Relaxed crystal structures

Sr3UO6 (P21/c), relaxed in r2SCAN:
{"group": "P2_1/n", "cell": {"a": 6.006, "b": 6.24, "c": 8.624, "beta": 89.59}, "sites": [["Sr", "4e", 0.5152, 0.5508, 0.2563], ["Sr", "2c", 0, 0.5, 0], ["U", "2b", 0.5, 0, 0], ["O", "4e", 0.2183, 0.1767, 0.9492], ["O", "4e", 0.3261, 0.7265, 0.9239], ["O", "4e", 0.3815, 0.9387, 0.225]]}

Ba3UO6 (R-3), relaxed in r2SCAN:
{"group": "R-3", "cell": {"a": 10.591, "c": 12.477}, "sites": [["Ba", "18f", 0.0356, 0.2669, 0.2125], ["U", "3a", 0, 0, 0], ["U", "3b", 0, 0, 0.5], ["O", "18f", 0.0238, 0.1677, 0.8977], ["O", "18f", 0.0283, 0.1817, 0.4116]]}

Ca2CdUO6 (P21/c), relaxed in r2SCAN:
{"group": "P2_1/n", "cell": {"a": 5.685, "b": 5.915, "c": 8.277, "beta": 88.4}, "sites": [["Ca", "4e", 0.5214, 0.5572, 0.2593], ["Cd", "2c", 0, 0.5, 0], ["U", "2b", 0.5, 0, 0], ["O", "4e", 0.2037, 0.1841, 0.9439], ["O", "4e", 0.319, 0.7151, 0.918], ["O", "4e", 0.3682, 0.9326, 0.2322]]}

Ba2CaUO6 (P21/c), relaxed in r2SCAN:
{"group": "P2_1/n", "cell": {"a": 6.166, "b": 6.132, "c": 8.665, "beta": 90.13}, "sites": [["Ba", "4e", 0.5053, 0.5186, 0.2503], ["Ca", "2c", 0, 0.5, 0], ["U", "2b", 0.5, 0, 0], ["O", "4e", 0.2412, 0.2127, 0.9637], ["O", "4e", 0.2889, 0.7389, 0.9608], ["O", "4e", 0.4294, 0.9874, 0.2352]]}

Sr3UO6 (R3), relaxed in r2SCAN:
{"group": "R3", "cell": {"a": 6.131, "c": 15.331}, "sites": [["U", "3a", 0, 0, 0.99], ["Sr", "3a", 0, 0, 0.4984], ["Sr", "3a", 0, 0, 0.2729], ["Sr", "3a", 0, 0, 0.767], ["O", "9b", 0.0562, 0.3199, 0.059], ["O", "9b", 0.2797, 0.2509, 0.9051]]}
